Relaxed surfaces of Ba2BiSb2 (Immm)

Miller indices refer to the conventional cell with roughly a = 9.9 Å, b = 7.5 Å, c = 4.8 Å. A slab's termination, or an adsorbate's site, needn't be the most stable one. Unless it was free, the lattice is the bulk crystal's, which may come from another functional.

A (110) slab (6 Ba, 3 Bi and 6 Sb atoms), relaxed in r2SCAN+rVV10:
15
Lattice="4.771 0 0 2.3855 6.3095 0 0 0 31.5722" pbc="T T F"
Sb 2.386 1.284 7.922
Ba 4.771 3.982 8.14
Bi 4.771 0.123 9.578
Ba 2.386 2.167 11.457
Sb 4.771 4.847 11.581
Sb 4.771 3.076 13.98
Ba 2.386 5.756 14.083
Bi 2.386 1.705 15.786
Ba 4.771 3.965 17.489
Sb 4.771 0.335 17.592
Sb 2.386 4.873 19.991
Ba 2.386 1.244 20.115
Bi 4.771 3.288 21.994
Ba 2.386 5.739 23.433
Sb 2.386 2.127 23.65

A (110) slab (12 Ba, 6 Bi and 12 Sb atoms), relaxed in r2SCAN+rVV10:
30
Lattice="6.7454 0 0 3.3708 8.9254 0 0 0 34.0239" pbc="T T F"
Bi 9.732 8.779 8.108
Sb 5.008 2.031 9.414
Ba 1.562 2.983 9.448
Ba 6.486 7.748 9.472
Sb 3.157 6.181 9.721
Sb 8.091 5.62 11.91
Ba 9.674 8.845 12.117
Sb 2.96 1.132 12.154
Ba 4.751 4.292 12.305
Bi 5.829 7.511 13.87
Bi 7.687 2.705 13.954
Sb 0.468 0.187 15.624
Ba 8.73 5.914 15.592
Ba 3.837 1.367 15.681
Sb 5.361 4.585 15.864
Sb 3.639 3.918 18.16
Ba 5.163 7.136 18.343
Ba 7.015 2.589 18.431
Sb 8.533 8.316 18.4
Bi 8.059 5.798 20.07
Bi 3.172 0.992 20.154
Ba 4.249 4.211 21.719
Sb 6.04 7.371 21.87
Ba 9.443 8.584 21.907
Sb 7.655 2.884 22.114
Sb 5.844 2.323 24.303
Ba 2.514 0.756 24.552
Ba 7.438 5.52 24.576
Sb 3.992 6.472 24.61
Bi 9.384 8.65 25.916

A (011) slab (16 Ba, 8 Bi and 16 Sb atoms), relaxed in r2SCAN+rVV10:
40
Lattice="6.7454 0 0 1.5033 13.4068 0 0 0 31.9765" pbc="T T F"
Bi 6.474 0.135 8.062
Sb 4.684 2.422 8.655
Sb 5.288 9.109 8.871
Ba 1.34 2.785 9.768
Ba 4.721 5.835 9.763
Ba 5.12 12.454 9.839
Ba 1.896 9.519 9.873
Sb 1.33 6.14 10.926
Sb 1.751 12.996 10.936
Bi 4.961 2.015 11.634
Bi 5.672 8.721 11.793
Sb 2.899 4.33 12.558
Sb 3.763 10.887 12.938
Ba 2.129 0.966 13.9
Ba 6.311 4.712 13.884
Ba 2.892 7.6 13.939
Ba 7.124 11.361 13.945
Sb 5.502 1.365 15.217
Sb 6.313 8.056 15.232
Bi 3.33 3.823 16.018
Bi 4.164 10.429 15.959
Sb 1.181 6.195 16.744
Sb 1.991 12.887 16.76
Ba 0.37 2.891 18.032
Ba 4.601 6.651 18.038
Ba 1.182 9.539 18.092
Ba 5.365 13.286 18.077
Sb 3.73 3.365 19.039
Sb 4.595 9.921 19.418
Bi 1.822 5.531 20.184
Bi 2.532 12.236 20.342
Sb 5.742 1.255 21.04
Sb 6.163 8.112 21.051
Ba 2.373 1.798 22.137
Ba 5.597 4.732 22.104
Ba 2.772 8.416 22.213
Ba 6.154 11.467 22.209
Sb 2.206 5.142 23.105
Sb 2.809 11.83 23.321
Bi 6.262 0.709 23.914

A (121) slab (12 Ba, 6 Bi and 12 Sb atoms), relaxed in r2SCAN+rVV10 with the first 10 atoms held:
30
Lattice="6.7454 0 0 -0.9356 9.4948 0 0 0 31.3344" pbc="T T F"
Ba 3.805 0.019 13.61
Sb 2.93 5.931 13.964
Bi 5.058 3.43 14.24
Sb 0.441 0.929 14.515
Ba -0.435 6.841 14.869
Ba 2.118 3.449 16.466
Sb 1.243 9.36 16.82
Bi 3.371 6.86 17.095
Sb 5.499 4.359 17.37
Ba 5.559 0.776 17.724
Ba 6.237 2.815 8.046
Sb 5.331 8.766 8.106
Bi 0.563 6.34 8.607
Sb 2.845 3.573 8.751
Ba 2.917 0.036 9.038
Ba 4.254 6.239 10.553
Bi 6.559 0.101 11.003
Sb 4.432 2.625 11.007
Sb 0.874 7.146 11.458
Ba 1.141 3.519 11.992
Ba 0.542 6.77 19.342
Sb 0.809 3.144 19.876
Bi 2.806 0.693 20.332
Sb 3.997 7.665 20.328
Ba 4.175 4.051 20.782
Ba 6.448 0.759 22.297
Sb 5.584 6.716 22.584
Bi 1.121 3.95 22.727
Sb 3.098 1.523 23.228
Ba 2.192 7.474 23.289

A (010) slab (8 Ba, 4 Bi and 8 Sb atoms), relaxed in r2SCAN+rVV10:
20
Lattice="4.771 0 0 0 10.0569 0 0 0 30.3095" pbc="T T F"
Sb 2.386 0 8.059
Ba 0 2.187 9.283
Ba 0 7.87 9.283
Bi 2.386 5.028 9.619
Sb 2.386 0 10.9
Sb 0 5.028 11.452
Bi 0 0 13.115
Ba 2.386 2.875 13.19
Ba 2.386 7.182 13.19
Sb 0 5.028 15.036
Sb 2.386 0 15.273
Ba 0 2.154 17.12
Ba 0 7.903 17.12
Bi 2.386 5.028 17.195
Sb 2.386 0 18.857
Sb 0 5.028 19.409
Bi 0 0 20.69
Ba 2.386 2.842 21.027
Ba 2.386 7.215 21.027
Sb 0 5.028 22.25

A (101) slab (16 Ba, 8 Bi and 16 Sb atoms), relaxed in r2SCAN+rVV10:
40
Lattice="6.7454 0 0 -1.8676 12.5781 0 0 0 33.0422" pbc="T T F"
Bi -1.312 12.338 8.087
Ba 5.203 8.344 8.862
Ba 3.214 1.953 9.008
Sb 1.838 8.579 9.789
Sb -0.168 2.097 9.885
Sb 4.388 5.162 10.099
Sb 0.422 11.094 10.14
Ba 1.04 5.354 11.243
Ba 3.727 11.499 11.235
Bi 4.001 7.367 12.133
Bi 1.754 1.138 12.264
Ba 4.752 3.156 13.125
Ba 0.301 9.373 13.13
Sb 1.4 3.431 14.293
Sb 2.057 12.348 14.301
Sb -0.667 6.31 14.449
Sb 3.595 9.906 14.38
Ba 0.494 0.221 15.574
Ba 2.766 6.586 15.599
Bi 3.494 2.222 16.52
Bi -1.051 8.688 16.523
Ba -0.324 4.325 17.443
Ba 1.948 10.69 17.468
Sb 3.11 4.601 18.594
Sb 5.593 1.005 18.663
Sb 1.043 7.48 18.749
Sb -1.482 11.14 18.741
Ba 2.142 1.537 19.912
Ba 4.436 7.754 19.917
Bi 0.689 9.773 20.779
Bi 5.187 3.543 20.909
Ba 1.403 5.556 21.799
Ba 3.594 11.99 21.808
Sb 4.8 5.748 22.943
Sb 0.153 12.395 22.902
Sb 2.611 8.814 23.157
Sb 0.604 2.332 23.253
Ba -0.772 8.958 24.035
Ba 3.985 2.567 24.18
Bi 1.887 11.151 24.956

A (211) slab (10 Ba, 5 Bi and 10 Sb atoms), relaxed in r2SCAN+rVV10:
25
Lattice="6.7454 0 0 -2.6192 8.6024 0 0 0 29.6774" pbc="T T F"
Sb 4.53 5.364 7.773
Ba 2.794 2.373 8.44
Bi -2.343 8.305 8.583
Ba 1.139 6.387 8.797
Sb -0.61 3.331 9.063
Sb 2.047 0.081 10.978
Ba 4.645 5.468 11.489
Bi 1.62 3.446 11.698
Ba 5.5 1.041 11.868
Sb 1.288 6.454 12.358
Sb 3.679 3.124 14.088
Ba -0.369 8.514 14.681
Bi 3.375 6.32 14.839
Ba 0.373 4.126 14.996
Sb 5.689 0.913 15.59
Sb -1.284 6.185 17.319
Ba 3.868 2.996 17.809
Bi 1.003 0.591 17.979
Ba 2.104 7.172 18.189
Sb 0.576 3.956 18.7
Sb 3.233 0.706 20.614
Ba -1.135 6.252 20.881
Bi 2.347 4.335 21.095
Ba -0.171 1.664 21.237
Sb 2.219 7.275 21.904

A (031) slab (12 Ba, 6 Bi and 12 Sb atoms), relaxed in r2SCAN+rVV10 with the first 10 atoms held:
30
Lattice="9.5408 0 0 4.2403 8.5467 0 0 0 28.3705" pbc="T T F"
Bi 6.623 4.108 12.385
Sb 9.321 5.781 13.27
Ba 6.316 0.608 13.506
Ba 3.352 5.388 13.506
Sb 0.347 0.215 13.743
Bi 3.045 1.888 14.628
Sb 5.742 3.561 15.513
Ba 9.314 3.168 15.749
Ba 6.978 6.935 15.749
Sb 10.55 6.543 15.985
Bi 0.225 0.139 8.505
Sb 2.797 1.735 8.88
Ba 6.283 1.185 9.13
Ba 3.854 5.101 9.13
Sb 7.317 4.538 9.409
Bi 9.877 6.126 10.176
Sb 12.798 7.937 11.074
Ba 9.864 2.773 11.213
Ba 6.868 7.604 11.213
Sb 3.918 2.43 11.558
Bi 13.254 8.22 17.176
Sb 2.123 1.317 17.748
Ba 5.682 0.955 18.096
Sb 6.956 4.314 18.146
Ba 3.381 4.665 18.096
Bi 9.733 6.036 18.906
Sb 12.379 7.677 20.02
Ba 9.272 2.485 20.054
Ba 6.347 7.202 20.054
Sb 3.111 1.93 20.357

A (130) slab (12 Ba, 6 Bi and 12 Sb atoms), relaxed in r2SCAN+rVV10:
30
Lattice="4.771 0 0 2.3855 15.5593 0 0 0 29.4943" pbc="T T F"
Ba 2.385 8.618 8.099
Sb 2.385 1.235 8.441
Bi 4.771 11.452 8.651
Ba 2.386 14.366 9.079
Sb 4.771 6.445 9.152
Ba 4.771 3.115 10.147
Sb 2.385 11.071 10.459
Bi 2.386 5.931 11.113
Sb 2.386 0.527 11.184
Ba 4.771 8.65 11.962
Ba 4.771 12.757 12.714
Bi 2.386 15.534 13.314
Sb 4.771 5.274 13.354
Ba 2.386 2.732 14.079
Sb 2.386 10.343 14.083
Ba 2.386 7.019 15.416
Sb 4.771 14.967 15.412
Sb 4.771 4.476 16.14
Bi 4.771 9.776 16.18
Ba 2.385 12.553 16.78
Ba 4.771 1.101 17.532
Sb 2.386 9.224 18.31
Bi 2.386 3.819 18.381
Sb 4.771 14.239 19.035
Ba 4.771 6.635 19.347
Sb 4.771 3.306 20.343
Ba 4.771 10.943 20.415
Bi 2.386 13.858 20.844
Sb 2.386 8.516 21.054
Ba 2.386 1.132 21.395
